Relaxed structures: amorphous SiO2/HfO2 with an oxide layer of 75% Nb and 25% Sm

Each slab has the added oxide between SiO2 below and HfO2 above. Learned potentials melted, quenched and relaxed it. DFT then relaxed only its middle, for up to 12 steps.

A slab (Hf24Nb6O114Si24Sm2), relaxed in r2SCAN:
170
Lattice="10.5 0 0 0 10.5 0 0 0 30" pbc="T T F"
O 3.003 5.303 5.339
O 2.218 7.992 5.373
O 0.328 6.162 5.572
O 0.389 10.054 5.609
O 3.007 0.001 5.902
O 3.948 2.685 5.893
Si 1.937 6.441 5.877
O 8.006 0.011 6.03
O 5.602 4.932 6.119
O 9.13 8.247 6.098
Si 1.809 9.397 6.135
Si 4.059 4.326 6.185
O 8.254 5.712 6.337
Si 9.46 9.825 6.393
Si 9.542 6.713 6.45
Si 3.913 1.186 6.612
O 5.473 0.71 6.768
Si 6.841 5.403 7.117
Si 6.946 0.243 7.274
O 2.064 6.485 7.502
O 3.537 4.511 7.666
O 1.465 8.93 7.697
O 6.519 6.773 7.94
O 9.767 10.467 7.883
O 10.076 6.903 7.977
O 3.166 1.264 8.057
O 6.835 9.361 8.144
O 7.665 1.368 8.225
O 7.048 4.171 8.172
Si 1.074 7.456 8.338
O 1.128 4.405 8.719
Si 9.141 1.09 8.899
Si 6.793 7.977 8.999
O 10.055 2.446 9.135
Si 2.695 4.363 9.053
O 5.388 2.403 9.34
Si 3.884 1.757 9.462
Si 6.482 3.605 9.602
O 9.332 5.162 9.579
O 8.289 7.744 9.555
Si 10.435 3.935 9.745
O 2.949 2.987 9.882
Si 9.531 6.755 9.892
O 0.663 7.323 9.909
O 3.177 5.474 10.15
O 5.694 8.069 10.14
O 8.822 0.269 10.261
O 5.73 4.853 10.36
O 3.89 0.532 10.511
O 7.677 3.118 10.619
Si 4.407 5.273 11.21
O 0.432 4.029 11.252
O 9.314 6.828 11.546
Si 9.244 0.113 11.807
Si 5.526 7.955 11.751
O 0.329 10.327 11.799
O 4.501 6.711 11.966
Si 3.983 0.102 12.084
Si 7.905 2.905 12.247
O 4.136 4.099 12.306
O 5.119 9.435 12.258
O 8.731 1.504 12.507
O 6.885 7.464 12.453
O 8.652 9.282 12.588
Si 8.459 7.658 12.688
O 2.679 9.901 12.651
O 6.403 2.753 12.807
Sm 0.448 5.673 12.758
O 4.216 1.46 12.928
O 1.022 7.85 12.915
Si 1.165 9.427 12.888
O 8.573 4.163 13.049
Si 4.859 2.925 13.19
O 8.941 6.731 13.962
O 0.624 10.09 14.303
O 4.709 3.329 14.737
O 0.594 4.546 14.68
O 6.45 5.572 14.702
Nb 8.046 5.045 14.829
O 7.678 3.156 15.451
O 10.207 1.883 15.684
Nb 0.909 3.262 15.936
O 9.334 8.743 15.944
Nb 10.23 10.412 15.895
O 2.577 2.492 16.047
O 3.728 5.192 16.532
O 1.378 7.031 16.453
Nb 4.357 3.195 16.606
O 4.426 8.046 16.624
O 5.383 1.522 16.681
O 8.728 5.702 16.68
O 8.395 0.472 16.938
Nb 7.339 2.105 16.946
Hf 10.011 7.263 17.027
O 1.089 10.145 17.031
Nb 3.154 6.873 17.114
O 5.934 3.858 17.542
O 0.793 4.117 17.556
O 8.465 3.11 17.982
Sm 4.881 9.755 18.178
O 3.624 3.264 18.555
O 2.748 8.379 18.57
O 9.975 8.678 18.635
O 6.923 8.841 18.7
O 6.755 1.024 18.843
O 3.088 0.55 18.899
Hf 8.347 4.929 18.896
O 6.618 6.144 18.895
O 10.175 6.204 18.867
O 10.221 0.767 19.047
O 3.147 5.912 18.972
Hf 1.398 9.985 19.111
Hf 8.371 10.175 19.114
Hf 5.105 4.666 19.361
Hf 1.227 4.761 19.4
O 7 3.879 19.995
O 9.867 3.933 19.963
O 4.826 8.539 20.216
Hf 3.275 1.966 20.345
Hf 6.655 7.561 20.346
Hf 3.147 7.448 20.443
Hf 10.315 2.079 20.544
O 1.641 3.203 20.5
Hf 10.048 7.541 20.501
Hf 6.502 2.047 20.578
O 1.339 8.615 20.638
O 8.432 8.805 20.713
O 4.787 3.29 20.773
O 8.421 6.186 20.824
O 1.456 0.776 20.925
O 8.407 1.082 20.883
O 1.363 6.093 20.934
O 4.893 6.094 20.914
O 4.918 0.798 20.959
O 3.159 2.011 22.606
O 6.656 2.011 22.603
O 10.157 2.013 22.603
O 3.159 7.258 22.59
O 6.662 7.262 22.589
O 10.166 7.259 22.587
O 3.162 4.729 22.789
O 6.66 4.732 22.782
O 10.161 4.731 22.787
O 3.16 9.983 22.794
O 6.659 9.985 22.798
O 10.162 9.985 22.791
Hf 1.411 0.6 23.085
Hf 4.91 0.6 23.09
Hf 8.411 0.6 23.087
Hf 1.412 5.846 23.07
Hf 4.911 5.848 23.069
Hf 8.411 5.849 23.068
Hf 3.161 3.264 24.188
Hf 6.66 3.267 24.183
Hf 10.159 3.265 24.186
Hf 3.16 8.507 24.178
Hf 6.661 8.509 24.179
Hf 10.162 8.508 24.175
O 1.41 7.21 24.546
O 4.914 7.215 24.541
O 8.413 7.216 24.541
O 1.406 1.966 24.56
O 4.912 1.969 24.563
O 8.408 1.971 24.559
O 1.411 4.409 24.603
O 4.912 4.413 24.604
O 8.408 4.415 24.602
O 1.411 9.652 24.607
O 4.907 9.656 24.613
O 8.414 9.657 24.608

A slab (Hf24Nb6O114Si24Sm2), relaxed in r2SCAN:
170
Lattice="10.5 0 0 0 10.5 0 0 0 30" pbc="T T F"
O 2.867 2.865 5.537
O 5.545 3.432 5.503
O 0.218 3.483 5.498
O 0.972 0.906 5.635
O 7.656 1.917 5.572
O 0.403 8.743 5.692
O 8.999 10.304 5.692
O 10.279 6.094 5.809
O 8.203 4.44 5.908
Si 1.363 2.436 6.025
Si 7.058 3.302 6.12
O 2.228 7.192 6.221
Si 0.024 10.211 6.213
Si 9.795 4.607 6.259
Si 7.805 0.562 6.437
Si 4.264 2.882 6.383
Si 0.621 7.326 6.432
O 6.435 10.212 6.433
O 4.045 9.175 6.682
O 4.459 1.349 6.911
Si 3.308 7.849 7.23
Si 5.028 10.358 7.215
O 4.31 6.599 7.52
O 1.403 2.57 7.647
O 4.238 3.925 7.64
O 6.815 3.069 7.691
O 10.083 4.404 7.87
O 0.079 10.281 7.851
O 8.265 0.832 7.982
O 0.199 7.421 8.017
O 2.075 5.135 8.052
Si 3.682 5.298 8.274
Si 1.043 3.939 8.447
O 2.537 8.238 8.619
O 5.268 10.115 8.794
Si 9.358 0.05 8.903
O 6.443 5.189 9.053
Si 6.494 3.569 9.191
Si 1.072 7.936 9.316
O 8.183 9.349 9.255
O 6.044 7.735 9.537
Si 6.557 9.287 9.594
O 5.177 2.853 9.848
O 4.054 5.711 9.79
Si 5.612 6.241 9.933
O 1.186 3.677 9.998
O 9.735 0.936 10.169
O 0.859 9.223 10.248
O 7.609 3.335 10.35
O 0.943 6.71 10.435
O 6.539 9.745 11.153
O 3.987 0.824 11.26
Si 4.566 2.293 11.258
Si 1.677 3.401 11.507
O 5.782 5.952 11.521
Si 9.977 1.28 11.72
O 3.293 3.29 11.675
O 8.922 6.383 11.702
Sm 2.531 9.741 11.767
O 0.932 2.007 11.87
Si 7.476 3.1 11.946
Nb 0.175 6.315 12.145
O 8.732 2.14 12.256
O 5.96 2.42 12.288
O 4.789 8.163 12.313
O 0.963 4.596 12.369
Si 6.173 9.063 12.565
O 10.158 0.007 12.692
Si 4.86 6.544 12.724
O 7.64 4.377 12.93
O 3.349 6.099 13.049
O 1.395 7.683 13.017
O 7.28 8.042 13.204
Nb 7.877 6.162 13.605
O 5.729 10.252 13.56
O 2.074 0.102 13.687
O 5.709 6.077 13.988
O 9.706 6.261 14.035
Si 0.54 0.083 14.101
Si 2.491 7.085 14.084
Nb 6.038 1.389 14.601
O 7.803 1.801 14.675
O 3.528 8.149 14.695
O 0.104 9.266 14.909
O 0.031 1.377 14.992
O 5.053 2.841 14.998
O 1.887 6.186 15.275
O 7.527 5.81 15.526
O 9.939 3.952 15.854
Sm 5.23 5.001 15.983
O 5.79 0.224 16.129
Nb 9.231 2.265 16.085
Hf 4.588 8.909 16.22
Hf 0.51 5.526 16.515
Hf 9.622 9.024 16.547
O 9.6 7.006 16.728
O 5.413 7.173 16.732
O 7.523 2.998 16.833
O 8.767 0.425 16.859
O 7.635 8.662 17.021
O 2.971 9.653 16.987
O 1.883 3.809 17.06
Hf 7.591 6.67 17.391
O 6.476 4.934 17.923
Hf 7.069 10.472 17.88
O 0.153 9.307 18.095
O 9.609 2.535 18.157
O 3.98 4.948 18.256
O 5.132 9.519 18.293
O 4.147 2.041 18.442
O 1.024 5.967 18.389
O 8.9 5.263 18.495
Nb 2.753 3.502 18.596
Nb 7.862 3.591 18.614
Hf 3.152 0.033 18.721
O 1.75 1.523 18.922
O 7.021 1.702 18.995
O 6.678 7.016 19.346
O 7.394 9.641 19.626
Hf 5.319 5.475 19.754
Hf 0.112 2.058 19.908
O 1.377 3.81 19.944
Hf 10.441 5.411 19.898
O 2.174 9.316 19.878
Hf 0.273 9.019 20.001
Hf 5.387 2.116 20.081
O 6.648 3.859 20.125
Hf 5.742 8.692 20.057
O 9.347 3.648 20.447
O 4.513 0.238 20.455
O 9.862 0.267 20.465
O 4.143 3.706 20.488
O 4.383 7.139 20.494
O 9.833 7.249 20.458
O 0.27 1.962 22.14
O 5.519 1.961 22.138
O 0.272 5.463 22.141
O 5.521 5.463 22.14
O 0.271 8.961 22.139
O 5.521 8.961 22.14
O 2.992 1.96 22.334
O 8.243 1.959 22.333
O 2.992 5.458 22.335
O 8.243 5.459 22.335
O 2.993 8.957 22.335
O 8.242 8.959 22.335
Hf 4.106 0.209 22.622
Hf 9.356 0.209 22.622
Hf 4.106 3.708 22.623
Hf 9.358 3.708 22.623
Hf 4.107 7.209 22.624
Hf 9.357 7.21 22.623
Hf 1.52 1.957 23.723
Hf 6.77 1.957 23.723
Hf 1.52 5.457 23.726
Hf 6.771 5.457 23.725
Hf 1.521 8.956 23.725
Hf 6.771 8.957 23.724
O 0.225 0.211 24.097
O 2.666 0.207 24.146
O 5.474 0.212 24.096
O 7.916 0.207 24.146
O 0.224 3.711 24.097
O 2.666 3.707 24.149
O 5.475 3.711 24.095
O 7.917 3.707 24.148
O 0.224 7.213 24.099
O 2.665 7.205 24.148
O 5.474 7.211 24.099
O 7.915 7.207 24.147

A slab (Hf24Nb6O114Si24Sm2), relaxed in r2SCAN:
170
Lattice="10.5 0 0 0 10.5 0 0 0 30" pbc="T T F"
O 1.528 5.65 5.411
O 10.086 7.745 5.51
O 2.357 2.89 5.612
O 7.409 8.107 5.598
O 4.692 8.739 5.551
O 2.846 0.21 5.659
O 0.362 1.265 5.686
O 3.949 4.829 6.035
O 2.122 8.178 6.03
Si 0.961 7.053 6.092
O 8.904 10.155 6.08
Si 1.901 1.433 6.174
Si 2.369 4.428 6.165
Si 8.849 8.543 6.231
O 8.444 2.309 6.311
O 6.804 4.389 6.324
Si 3.306 9.261 6.258
Si 5.981 8.136 6.362
Si 9.491 1.085 6.531
Si 5.364 5.053 6.805
O 5.612 6.641 6.845
Si 8.04 3.655 7.135
O 9.398 4.539 7.387
O 1.598 4.3 7.621
O 0.579 6.617 7.609
O 6.166 9.104 7.669
O 1.927 1.31 7.807
O 8.875 8.168 7.805
O 3.611 9.394 7.857
O 9.86 1.13 8.118
Si 0.256 5.11 8.125
O 5.057 4.369 8.236
O 7.438 3.297 8.612
Si 4.966 9.235 8.748
Si 0.757 1.27 8.923
Si 5.935 3.401 9.223
O 4.99 2.08 9.272
Si 8.546 8.292 9.399
O 5.003 7.807 9.476
O 1.084 10.346 9.609
O 0.952 2.575 9.827
O 0.108 5.117 9.755
O 7.521 7.118 9.889
O 7.945 9.691 10.024
O 4.772 10.223 9.993
O 10.015 8.202 10.113
Si 4.457 1.188 10.523
Si 6.01 7.196 10.577
O 3.396 4.036 10.676
Si 0.398 9.428 10.72
O 6.343 3.55 10.8
O 5.36 5.717 10.778
Si 2.155 2.983 10.859
O 2.943 1.566 11.009
O 7.923 1.52 11.25
O 2.901 6.558 11.215
Si 0.14 4.936 11.372
Si 8.351 10.464 11.439
Si 3.964 5.354 11.454
O 9.975 10.447 11.55
O 1.525 8.771 11.665
Si 6.646 2.322 11.795
O 5.334 1.394 11.876
O 1.231 3.829 11.904
O 9.224 4.464 12.007
O 5.961 7.894 11.99
O 0.481 6.342 12.125
Si 1.801 7.277 12.133
O 7.809 9.884 12.799
O 4.088 5.216 13.105
O 6.91 2.953 13.27
Nb 8.211 4.27 13.585
O 2.394 7.404 13.676
O 7.378 5.788 13.806
Sm 6.972 8.221 13.866
Nb 3.374 6.166 14.626
O 1.918 4.877 14.829
O 9.085 3.592 15.123
O 4.978 7.182 15.232
O 8.482 7.427 15.53
O 5.878 9.584 15.474
O 2.746 1.277 15.829
O 7.393 1.625 16.348
Si 5.309 8.347 16.37
O 10.415 1.054 16.514
Sm 5.047 0.944 16.639
Nb 9.035 2.302 16.597
O 2.928 6.326 16.551
Nb 1.52 5.05 16.685
O 10.335 5.947 16.793
O 7.303 5.051 17.088
Nb 8.46 6.531 17.05
O 4.022 8.996 17.102
O 0.374 3.396 17.195
O 2.884 3.57 17.169
Nb 1.78 1.685 17.251
O 6.549 7.89 17.363
O 3.373 0.891 18.29
O 8.718 2.712 18.527
O 5.857 0.209 18.603
O 5.283 2.83 18.625
O 8.841 7.811 18.605
O 1.155 0.23 18.724
O 1.629 5.265 18.811
O 1.607 8.121 18.842
Hf 6.863 4.14 19.019
O 8.817 5.207 19.013
O 5.144 5.351 18.977
Hf 3.317 9.222 19.009
O 8.706 10.358 18.962
Hf 7.001 9.081 19.091
O 1.713 2.777 19.179
Hf 3.548 3.894 19.178
Hf 10.428 3.862 19.291
Hf 10.396 9.183 19.277
O 5.096 8.403 19.41
Hf 5.295 1.316 20.249
Hf 8.607 1.26 20.425
O 6.992 2.485 20.44
Hf 1.673 6.589 20.409
Hf 1.779 1.262 20.475
Hf 8.729 6.525 20.51
Hf 5.109 6.692 20.494
O 10.294 2.384 20.638
O 3.631 2.458 20.641
O 7.071 7.659 20.567
O 3.287 7.691 20.662
O 10.397 7.697 20.695
O 6.961 5.146 20.834
O 3.368 5.172 20.848
O 3.392 10.402 20.766
O 0.007 5.133 20.913
O 6.926 10.408 20.893
O 10.497 10.357 20.925
O 1.689 1.034 22.544
O 5.19 1.032 22.546
O 8.692 1.035 22.545
O 1.692 6.282 22.543
O 5.191 6.282 22.541
O 8.69 6.285 22.543
O 1.694 3.756 22.739
O 5.192 3.756 22.74
O 8.692 3.757 22.739
O 1.697 9.007 22.741
O 5.193 9.006 22.741
O 8.692 9.008 22.74
Hf 3.443 4.871 23.027
Hf 6.943 4.871 23.027
Hf 10.443 4.871 23.026
Hf 3.445 10.121 23.031
Hf 6.943 10.121 23.03
Hf 10.444 10.121 23.028
Hf 1.693 2.284 24.128
Hf 5.193 2.286 24.13
Hf 8.693 2.286 24.128
Hf 1.694 7.534 24.128
Hf 5.192 7.533 24.128
Hf 8.692 7.535 24.127
O 3.441 0.993 24.5
O 6.942 0.993 24.5
O 10.443 0.989 24.5
O 3.445 6.242 24.497
O 6.941 6.241 24.498
O 10.441 6.239 24.498
O 3.443 3.434 24.557
O 6.943 3.433 24.554
O 10.443 3.43 24.551
O 3.443 8.683 24.559
O 6.942 8.682 24.556
O 10.443 8.679 24.551

A slab (Hf24Nb6O114Si24Sm2), relaxed in r2SCAN:
170
Lattice="10.5 0 0 0 10.5 0 0 0 30" pbc="T T F"
O 2.196 9.582 5.344
O 3.457 1.497 5.483
O 4.907 9.695 5.502
O 2.229 6.995 5.629
O 3.56 4.339 5.726
O 10.252 8.343 5.859
Si 3.481 10.419 5.914
Si 1.383 8.343 6.063
O 7.583 8.795 6.114
Si 3.714 2.834 6.413
Si 2.72 5.62 6.393
O 10.402 2.577 6.624
Si 6.082 9.27 6.579
O 9.355 0.16 6.699
O 1.267 4.969 6.713
Si 9.071 9.065 6.77
O 5.261 2.635 6.933
O 6.335 0.138 7.394
Si 0.986 3.529 7.387
O 5.471 8.047 7.443
Si 9.438 1.567 7.48
O 2.467 2.821 7.51
O 7.912 2.169 7.633
O 3.667 6.087 7.639
O 3.37 10.364 7.554
Si 6.341 1.71 7.749
O 1.453 8.596 7.669
O 9.073 8.654 8.358
Si 4.519 7.212 8.451
Si 2.511 9.425 8.572
O 0.241 3.894 8.761
O 10.253 1.353 8.874
O 9.43 6.233 9.099
O 3.45 8.221 9.162
O 5.896 1.79 9.33
O 5.423 6.366 9.47
Si 9.064 7.693 9.63
O 1.746 10.293 9.693
Si 10.098 4.916 9.823
Si 0.568 0.845 10.146
O 7.586 7.655 10.284
O 8.882 4.163 10.595
Si 6.328 6.755 10.743
O 10.151 8.138 10.729
Si 5.31 1.333 10.757
O 5.102 10.207 10.815
O 9.865 0.199 11.006
O 1.267 2.026 11.003
O 0.666 5.306 10.972
O 3.857 1.939 11.053
O 6.771 5.419 11.539
O 5.396 7.662 11.681
Si 10.087 9.329 11.831
Si 2.577 2.466 11.853
O 2.721 4.085 11.899
Si 8.168 4.702 11.941
O 6.273 1.818 11.965
Si 5.043 9.179 12.06
Si 1.608 5.193 12.281
O 9.098 5.767 12.738
O 8.762 9.002 12.71
O 0.858 9.546 12.725
O 2.18 6.567 12.765
O 8.007 3.475 12.967
O 3.842 9.134 13.11
O 6.239 9.67 13.072
Si 7.135 2.167 13.283
O 2.443 2.078 13.433
O 8.124 0.915 13.62
Si 7.758 9.849 13.588
O 0.912 4.54 13.757
Sm 1.941 8.304 14.02
Nb 9.778 5.815 14.542
O 6.322 2.504 14.624
O 10.397 7.454 14.7
Hf 2.024 3.224 14.976
Sm 5.096 8.907 15.13
O 7.553 9.192 15.052
O 8.153 5.73 15.393
O 4.425 6.509 15.386
O 4.805 0.535 15.483
O 4.084 3.212 15.633
Si 5.271 2.015 15.765
O 0.787 2.237 16.07
O 2.994 9.036 16.067
O 10.391 5.158 16.381
O 2.441 4.707 16.535
Nb 4.546 5.146 16.518
O 6.307 4.808 16.72
Hf 7.858 9.073 17
O 0.797 10.319 16.974
O 8.726 0.409 17.065
O 6 8.273 17.157
O 5.804 2.11 17.297
O 8.978 3.16 17.279
Hf 8.304 5.136 17.341
O 1.557 7.309 17.318
Nb 10.016 1.665 17.419
O 8.973 7.568 17.365
Nb 2.063 9.26 17.621
Nb 1.263 5.586 17.75
O 4.373 5.872 18.345
O 2.74 0.45 18.731
O 0.881 3.505 18.759
O 9.98 5.687 18.783
O 3.766 8.665 18.933
O 7.305 4.024 18.983
O 7.375 6.47 18.993
Hf 5.508 7.597 19.053
O 0.353 8.771 19.129
O 7.452 9.007 19.085
O 0.197 1.186 19.235
Hf 6.087 2.432 19.204
O 3.762 3.155 19.162
Hf 9.148 7.65 19.438
Nb 2.091 2.229 19.53
O 1.991 5.722 19.638
O 7.699 1.357 19.682
O 5.287 0.824 20.28
Hf 3.832 4.893 20.348
Hf 3.71 10.034 20.468
Hf 0.113 4.774 20.565
Hf 7.281 5.142 20.608
O 5.39 6.186 20.637
Hf 0.455 10.128 20.585
Hf 7.112 10.277 20.594
O 5.498 8.861 20.915
O 2.086 1.047 21.025
O 5.604 3.672 20.957
O 9.11 6.309 20.973
O 9.074 9.224 21
O 2.004 3.646 21.052
O 9.05 3.7 21.052
O 2.041 8.967 21.087
O 0.287 4.859 22.688
O 3.786 4.858 22.689
O 7.288 4.859 22.688
O 0.286 10.107 22.67
O 3.783 10.106 22.669
O 7.285 10.107 22.672
O 0.288 2.336 22.879
O 3.791 2.333 22.878
O 7.29 2.335 22.88
O 0.287 7.581 22.871
O 3.788 7.581 22.872
O 7.287 7.58 22.871
Hf 2.04 3.45 23.174
Hf 5.539 3.45 23.175
Hf 9.038 3.451 23.174
Hf 2.038 8.698 23.154
Hf 5.538 8.698 23.154
Hf 9.038 8.697 23.154
Hf 0.289 0.861 24.257
Hf 3.789 0.859 24.257
Hf 7.289 0.861 24.259
Hf 0.287 6.117 24.267
Hf 3.787 6.118 24.268
Hf 7.287 6.117 24.269
O 2.036 4.825 24.643
O 5.537 4.826 24.643
O 9.036 4.825 24.643
O 2.039 10.072 24.622
O 5.536 10.072 24.621
O 9.041 10.07 24.622
O 2.039 2.011 24.694
O 5.541 2.01 24.696
O 9.039 2.01 24.696
O 2.037 7.267 24.688
O 5.537 7.268 24.689
O 9.037 7.267 24.689

A slab (Hf24Nb6O114Si24Sm2), relaxed in r2SCAN:
170
Lattice="10.5 0 0 0 10.5 0 0 0 30" pbc="T T F"
O 2.8 1.732 5.331
O 3.78 4.45 5.424
O 2.109 9.531 5.563
O 5.702 6.305 5.679
O 2.849 6.98 5.756
Si 3.501 2.99 6.113
Si 4.111 5.93 6.075
O 8.087 7.658 6.149
Si 2.239 0.499 6.261
Si 1.842 8.138 6.405
O 0.204 7.961 6.461
O 4.866 2.257 6.603
O 8.111 5.045 6.552
Si 7.133 6.383 6.551
O 0.777 1.049 6.688
O 9.102 10.183 6.666
Si 9.228 8.556 6.919
O 8.94 2.442 6.976
Si 9.775 1.052 7.276
O 2.535 3.349 7.378
O 3.264 0.193 7.543
Si 8.142 3.76 7.577
O 4.159 5.885 7.699
O 6.579 3.515 7.855
O 2.259 8.384 7.974
Si 5.511 2.351 8.077
O 6.653 6.576 8.093
O 4.837 8.443 8.107
Si 3.508 9.333 8.437
Si 5.133 6.892 8.542
O 8.918 8.432 8.509
O 6.283 1.079 8.723
O 9.939 0.973 8.895
Si 2.794 3.078 8.947
O 4.367 2.756 9.146
O 8.663 4.085 9.088
O 1.897 1.841 9.402
O 2.294 4.343 9.815
Si 0.534 1.287 10.033
O 3.626 9.725 9.979
O 4.855 6.538 10.075
Si 8.614 8.626 10.097
Si 6.944 0.871 10.199
O 8.018 10.153 10.315
Si 7.881 3.84 10.525
O 7.634 2.241 10.681
O 6.398 4.499 10.743
O 7.395 7.723 10.696
O 0.99 10.466 10.811
O 9.928 8.179 10.966
O 5.621 0.651 11.088
O 10.382 2.288 11.079
O 1.451 6.401 11.185
Si 2.201 4.97 11.303
Si 5.241 5.521 11.285
Si 4.474 10.06 11.334
O 8.953 4.34 11.652
O 3.781 4.961 11.815
O 5.164 8.71 11.845
Si 0.573 7.538 11.944
Si 6.529 7.868 12.079
Si 10.197 3.427 12.194
Si 1.741 10.199 12.215
O 3.308 0.18 12.301
O 1.181 4.13 12.278
O 1.704 8.611 12.383
O 5.966 6.385 12.459
O 7.46 8.532 13.226
O 0.93 0.429 13.382
O 10.445 7.036 13.36
O 5.848 0.182 13.622
O 9.772 2.77 13.615
Nb 7.319 10.067 14.432
O 6.982 3.811 14.607
O 2.324 2.437 14.7
Nb 0.722 1.688 14.806
O 8.99 0.584 14.87
Sm 4.541 1.701 14.899
Si 0.075 7.294 14.969
Nb 8.151 2.616 15.376
O 6.756 1.409 15.473
O 3.729 5.01 15.539
O 1.648 7.157 15.472
O 9.917 8.662 15.478
O 9.751 6.032 15.651
O 10.215 3.046 15.938
O 6.938 9.225 16.031
O 4.062 10.412 15.951
O 0.802 0.584 16.339
Sm 5.931 4.791 16.474
Nb 2.906 6.177 16.557
O 4.753 7.082 16.806
Hf 9.602 10.154 16.829
O 4.934 2.838 16.911
O 8.091 3.965 16.866
Nb 10.038 4.69 16.949
O 1.349 5.022 17.059
Hf 5.085 9.288 17.07
O 8.451 1.406 17.237
O 9.418 8.7 18.295
O 5.745 0.177 18.406
O 3.63 8.648 18.431
O 3.312 5.794 18.522
O 9.585 5.765 18.539
O 10.135 3.199 18.634
O 2.83 3.163 18.673
O 6.491 5.678 18.677
O 6.477 8.265 18.683
O 10.171 0.593 18.768
O 2.942 0.687 18.793
Hf 4.614 1.994 18.758
Nb 8.456 2.031 19.046
O 6.678 2.695 18.952
Hf 4.8 7.08 19.122
Hf 8.191 7.249 19.112
Hf 1.324 1.908 19.165
O 1.286 8.669 20.125
Hf 2.932 4.557 20.196
Hf 10.114 9.628 20.218
Hf 3.007 9.695 20.176
Hf 6.35 9.787 20.236
O 4.728 3.41 20.276
Hf 6.533 4.375 20.282
Hf 10.142 4.676 20.281
O 8.142 0.715 20.434
O 8.427 3.441 20.459
O 1.231 3.33 20.592
O 4.77 8.549 20.617
O 8.262 8.627 20.559
O 1.249 0.637 20.744
O 4.821 0.672 20.692
O 1.274 5.835 20.672
O 4.77 5.843 20.723
O 8.265 5.944 20.71
O 3.016 4.753 22.347
O 6.516 4.752 22.349
O 3.016 10.002 22.348
O 6.515 10.003 22.348
O 10.014 10.004 22.347
O 10.015 4.754 22.35
O 3.016 2.029 22.543
O 6.516 2.03 22.545
O 10.015 2.03 22.544
O 3.016 7.28 22.545
O 6.517 7.279 22.544
O 10.017 7.282 22.541
Hf 1.265 0.917 22.829
Hf 4.766 0.917 22.832
Hf 8.265 0.918 22.832
Hf 1.265 6.168 22.832
Hf 4.766 6.167 22.832
Hf 8.266 6.167 22.832
Hf 3.016 3.503 23.931
Hf 6.516 3.504 23.933
Hf 10.016 3.503 23.933
Hf 3.016 8.753 23.932
Hf 6.517 8.752 23.932
Hf 10.016 8.752 23.93
O 1.269 4.798 24.305
O 4.762 4.798 24.305
O 8.263 4.799 24.307
O 1.264 10.048 24.303
O 4.765 10.047 24.305
O 8.264 10.047 24.305
O 1.265 2.357 24.355
O 4.766 2.357 24.356
O 8.266 2.359 24.357
O 1.265 7.607 24.357
O 4.767 7.607 24.357
O 8.268 7.607 24.357
